Relaxed structures: P63/mmc Ru(0001) on Cmmm Ta5B6(010)

5 cells of Ru(0001) on 3 of Ta5B6(010), with [1-100] along [10-1]; the film is strained by +1.9% and −3.9% in the plane and +0.7% along its normal. The learned potential PET-MAD placed the film on the substrate, for up to three pairs of terminations. DFT then relaxed up to 6 Å on each side of the interface, with the rest of the substrate held and the rest of the film rigid, and the same atoms of each slab alone.

The interface (B36Ru30Ta30), relaxed in r2SCAN+rVV10:
96
Lattice="3.14 3.2814 0 -6.28 3.2814 0 0 0 48" pbc="T T F"
B 0.003 1.637 7.222
B -3.137 4.918 7.222
B 0.003 4.918 7.222
Ta -4.707 3.278 7.601
Ta -1.567 3.278 7.601
Ta 1.573 3.278 7.601
Ta 0.001 1.637 9.502
Ta -3.139 4.919 9.502
Ta 0.001 4.919 9.502
B -4.71 3.279 10.181
B -1.57 3.279 10.181
B 1.57 3.279 10.181
B -3.14 3.279 11.262
B 0 3.279 11.262
B -3.14 6.56 11.262
Ta -1.57 1.639 11.98
Ta -4.71 4.92 11.98
Ta -1.57 4.92 11.98
Ta 0 0 13.783
Ta -3.14 3.281 13.783
Ta 0 3.281 13.783
B -1.57 1.641 14.502
B 1.57 1.641 14.502
B -1.57 4.922 14.502
B -3.14 1.641 15.475
B 0 1.641 15.475
B -3.14 4.922 15.475
Ta -4.71 3.281 16.37
Ta -1.57 3.281 16.37
Ta 1.57 3.281 16.37
B -3.14 1.641 17.265
B 0 1.641 17.265
B -3.14 4.922 17.265
B -1.57 1.641 18.238
B 1.57 1.641 18.238
B -1.57 4.922 18.238
Ta 0 0 18.956
Ta -3.14 3.281 18.956
Ta 0 3.281 18.956
Ta -1.57 1.641 20.761
Ta 1.57 1.641 20.761
Ta -1.57 4.922 20.761
B 0 0 21.491
B -3.14 3.281 21.491
B 0 3.281 21.491
B -4.71 3.281 22.55
B -1.57 3.281 22.55
B 1.57 3.281 22.55
Ta -3.14 1.641 23.279
Ta 0 1.641 23.279
Ta -3.14 4.922 23.279
Ta -4.718 3.277 25.088
Ta -1.569 3.284 25.089
Ta 1.567 3.282 25.083
B -3.136 1.64 25.804
B -0.001 1.642 25.823
B -3.156 4.919 25.803
B -1.572 1.634 26.805
B 1.563 1.645 26.81
B -1.58 4.92 26.803
Ta -3.148 3.277 27.634
Ta -0.003 3.295 27.701
Ta 3.132 3.278 27.688
B -1.612 4.925 28.54
B -1.558 1.71 28.557
B -4.722 4.839 28.582
Ru 0.013 1.629 30.062
Ru -4.385 3.034 30.068
Ru -1.797 3.504 30.056
Ru -3.703 5.597 30.234
Ru 0.647 4.278 30.28
Ru -2.924 2.514 32.288
Ru -0.411 3.12 32.335
Ru 2.128 3.784 32.297
Ru -4.789 4.452 32.333
Ru -2.257 5.092 32.291
Ru 0.023 1.63 34.424
Ru -4.379 2.947 34.439
Ru -1.86 3.595 34.434
Ru 0.652 4.263 34.459
Ru -3.74 5.563 34.455
Ru -2.906 2.469 36.585
Ru -0.394 3.125 36.585
Ru 2.118 3.781 36.585
Ru -4.79 4.438 36.585
Ru -2.278 5.094 36.585
Ru 0.026 1.613 38.743
Ru -4.37 2.926 38.743
Ru -1.858 3.582 38.743
Ru 0.654 4.238 38.743
Ru -3.742 5.551 38.743
Ru -2.901 2.447 40.814
Ru -0.389 3.103 40.814
Ru 2.123 3.76 40.814
Ru -4.785 4.416 40.814
Ru -2.273 5.072 40.814

The strained slab of P63/mmc Ru(0001) alone (Ru30), relaxed in r2SCAN+rVV10:
30
Lattice="3.14 3.2814 0 -6.28 3.2814 0 0 0 24" pbc="T T F"
Ru -0.016 1.645 6.714
Ru -4.412 2.958 6.714
Ru -1.9 3.614 6.714
Ru 0.612 4.27 6.714
Ru -3.784 5.583 6.714
Ru -2.946 2.481 8.771
Ru -0.434 3.138 8.771
Ru 2.078 3.794 8.771
Ru -4.83 4.45 8.771
Ru -2.318 5.106 8.771
Ru -0.015 1.629 10.914
Ru -4.411 2.941 10.914
Ru -1.899 3.598 10.914
Ru 0.613 4.254 10.914
Ru -3.783 5.566 10.914
Ru -2.948 2.48 13.065
Ru -0.435 3.136 13.065
Ru 2.076 3.792 13.065
Ru -4.832 4.449 13.065
Ru -2.32 5.105 13.065
Ru -0.015 1.624 15.223
Ru -4.411 2.937 15.223
Ru -1.899 3.593 15.223
Ru 0.613 4.249 15.223
Ru -3.783 5.562 15.223
Ru -2.943 2.458 17.294
Ru -0.43 3.114 17.294
Ru 2.082 3.771 17.294
Ru -4.827 4.427 17.294
Ru -2.315 5.083 17.294

The interface (B36Ru30Ta30), relaxed in r2SCAN+rVV10:
96
Lattice="3.14 3.2814 0 -6.28 3.2814 0 0 0 48" pbc="T T F"
B -6.275 3.28 7.262
B -3.135 3.28 7.262
B 0.005 3.28 7.262
Ta -1.565 1.639 7.641
Ta -4.705 4.921 7.641
Ta -1.565 4.921 7.641
Ta -6.278 3.281 9.539
Ta -3.138 3.281 9.539
Ta 0.002 3.281 9.539
B -1.569 1.64 10.197
B -4.709 4.921 10.197
B -1.569 4.921 10.197
B 0 1.64 11.207
B -3.14 4.921 11.207
B 0 4.921 11.207
Ta -4.71 3.281 12.086
Ta -1.57 3.281 12.086
Ta 1.57 3.281 12.086
B -3.14 1.641 12.982
B 0 1.641 12.982
B -3.14 4.922 12.982
B -1.57 1.641 13.955
B 1.57 1.641 13.955
B -1.57 4.922 13.955
Ta 0 0 14.673
Ta -3.14 3.281 14.673
Ta 0 3.281 14.673
Ta -1.57 1.641 16.478
Ta 1.57 1.641 16.478
Ta -1.57 4.922 16.478
B 0 0 17.207
B -3.14 3.281 17.207
B 0 3.281 17.207
B -4.71 3.281 18.266
B -1.57 3.281 18.266
B 1.57 3.281 18.266
Ta -3.14 1.641 18.996
Ta 0 1.641 18.996
Ta -3.14 4.922 18.996
Ta -4.71 3.281 20.8
Ta -1.57 3.281 20.8
Ta 1.57 3.281 20.8
B -3.14 1.641 21.519
B 0 1.641 21.519
B -3.14 4.922 21.519
B -1.57 1.641 22.492
B 1.57 1.641 22.492
B -1.57 4.922 22.492
Ta -6.278 3.28 23.379
Ta -3.138 3.281 23.379
Ta 0.002 3.28 23.381
B -1.568 1.634 24.281
B -4.706 4.92 24.287
B -1.569 4.924 24.281
B 0 1.629 25.27
B -3.132 4.925 25.273
B 0.004 4.919 25.272
Ta -4.7 3.285 25.985
Ta -1.564 3.276 25.966
Ta 1.57 3.268 25.983
Ta -0.006 1.637 27.804
Ta -3.112 4.911 27.821
Ta -0.002 4.917 27.832
B -1.561 3.27 28.345
B -4.662 3.31 28.429
B 1.527 3.23 28.485
Ru -2.759 2.999 30.112
Ru -0.201 3.465 30.057
Ru -4.654 4.878 30.075
Ru -0.877 0.966 30.239
Ru -2.085 5.55 30.226
Ru -1.303 2.464 32.279
Ru 1.214 3.085 32.327
Ru -5.683 3.75 32.287
Ru -3.187 4.418 32.317
Ru -0.643 5.045 32.298
Ru -0.871 0.937 34.447
Ru -2.758 2.91 34.433
Ru -0.243 3.556 34.427
Ru -4.64 4.874 34.426
Ru -2.118 5.524 34.446
Ru -1.285 2.431 36.579
Ru 1.227 3.087 36.579
Ru -5.681 3.743 36.579
Ru -3.169 4.399 36.579
Ru -0.657 5.056 36.579
Ru -0.865 0.919 38.737
Ru -2.749 2.888 38.737
Ru -0.237 3.544 38.737
Ru -4.633 4.856 38.737
Ru -2.121 5.513 38.737
Ru -1.28 2.409 40.808
Ru 1.232 3.065 40.808
Ru -5.676 3.721 40.808
Ru -3.164 4.378 40.808
Ru -0.652 5.034 40.808

The interface (B36Ru30Ta30), relaxed in r2SCAN+rVV10:
96
Lattice="3.14 3.2814 0 -6.28 3.2814 0 0 0 48" pbc="T T F"
B -1.569 1.64 7.098
B -4.709 4.921 7.098
B -1.569 4.921 7.098
Ta -3.141 3.278 7.84
Ta -0.001 3.278 7.84
Ta -3.141 6.559 7.84
B -1.572 1.637 8.813
B -4.712 4.919 8.813
B -1.572 4.919 8.813
B -0.003 1.639 9.769
B -3.143 4.921 9.769
B -0.003 4.921 9.769
Ta -4.711 3.28 10.492
Ta -1.571 3.28 10.492
Ta 1.569 3.28 10.492
Ta -3.14 1.641 12.304
Ta 0 1.641 12.304
Ta -3.14 4.922 12.304
B -4.71 3.281 13.034
B -1.57 3.281 13.034
B 1.57 3.281 13.034
B 0 0 14.093
B -3.14 3.281 14.093
B 0 3.281 14.093
Ta -1.57 1.641 14.822
Ta 1.57 1.641 14.822
Ta -1.57 4.922 14.822
Ta 0 0 16.627
Ta -3.14 3.281 16.627
Ta 0 3.281 16.627
B -1.57 1.641 17.345
B 1.57 1.641 17.345
B -1.57 4.922 17.345
B -3.14 1.641 18.318
B 0 1.641 18.318
B -3.14 4.922 18.318
Ta -4.71 3.281 19.214
Ta -1.57 3.281 19.214
Ta 1.57 3.281 19.214
B -3.14 1.641 20.109
B 0 1.641 20.109
B -3.14 4.922 20.109
B -1.57 1.641 21.082
B 1.57 1.641 21.082
B -1.57 4.922 21.082
Ta 0 0 21.8
Ta -3.14 3.281 21.8
Ta 0 3.281 21.8
Ta -1.565 1.639 23.607
Ta -4.708 4.919 23.608
Ta -1.567 4.92 23.606
B -3.136 3.278 24.341
B 0.002 3.284 24.336
B -3.138 6.554 24.337
B -4.708 3.271 25.412
B -1.56 3.283 25.414
B 1.577 3.277 25.414
Ta -3.129 1.645 26.134
Ta 0.008 1.635 26.121
Ta -3.136 4.907 26.133
Ta -4.712 3.275 27.951
Ta -1.544 3.273 27.965
Ta 1.569 3.275 27.972
B 0.01 1.629 28.494
B -3.081 1.669 28.584
B -3.185 4.872 28.634
Ru -1.201 1.37 30.247
Ru 1.365 1.835 30.204
Ru -3.088 3.246 30.229
Ru -0.525 3.918 30.376
Ru -2.456 5.897 30.383
Ru 0.256 0.834 32.425
Ru 0.92 3.414 32.442
Ru -0.983 5.401 32.434
Ru -1.624 2.783 32.466
Ru -3.505 4.737 32.474
Ru -1.196 1.277 34.58
Ru 1.319 1.923 34.574
Ru -3.079 3.242 34.571
Ru -0.557 3.891 34.593
Ru -2.45 5.867 34.594
Ru 0.277 0.798 36.725
Ru -1.607 2.767 36.725
Ru 0.905 3.423 36.725
Ru -3.491 4.736 36.725
Ru -0.979 5.392 36.725
Ru -1.187 1.255 38.884
Ru 1.325 1.911 38.884
Ru -3.071 3.224 38.884
Ru -0.559 3.88 38.884
Ru -2.443 5.849 38.884
Ru 0.282 0.776 40.955
Ru -1.602 2.745 40.955
Ru 0.91 3.401 40.955
Ru -3.486 4.714 40.955
Ru -0.974 5.37 40.955
